Relaxed crystal structures

KCoN (P21/c), relaxed in r2SCAN:
{"group": "P2_1/c", "cell": {"a": 6.97, "b": 6.211, "c": 10.234, "beta": 91.57}, "sites": [["K", "4e", 0.108, 0.0719, 0.1621], ["K", "4e", 0.3865, 0.5784, 0.3355], ["Co", "4e", 0.1275, 0.5996, 0.0462], ["Co", "4e", 0.3696, 0.1058, 0.4533], ["N", "4e", 0.1193, 0.1596, 0.4328], ["N", "4e", 0.376, 0.6505, 0.0644]]}

KCoN (Pnma), no spin, relaxed in r2SCAN:
{"group": "Pnma", "cell": {"a": 9.661, "b": 3.438, "c": 6.549}, "sites": [["K", "4c", 0.1775, 0.25, 0.0441], ["Co", "4c", 0.025, 0.25, 0.6119], ["N", "4c", 0.4613, 0.25, 0.1663]]}

SrCoN (P42/mmc), relaxed in r2SCAN:
{"group": "P4_2/mmc", "cell": {"a": 3.611, "c": 7.771}, "sites": [["Sr", "2e", 0, 0, 0.25], ["Co", "2b", 0.5, 0.5, 0], ["N", "2c", 0, 0.5, 0]]}
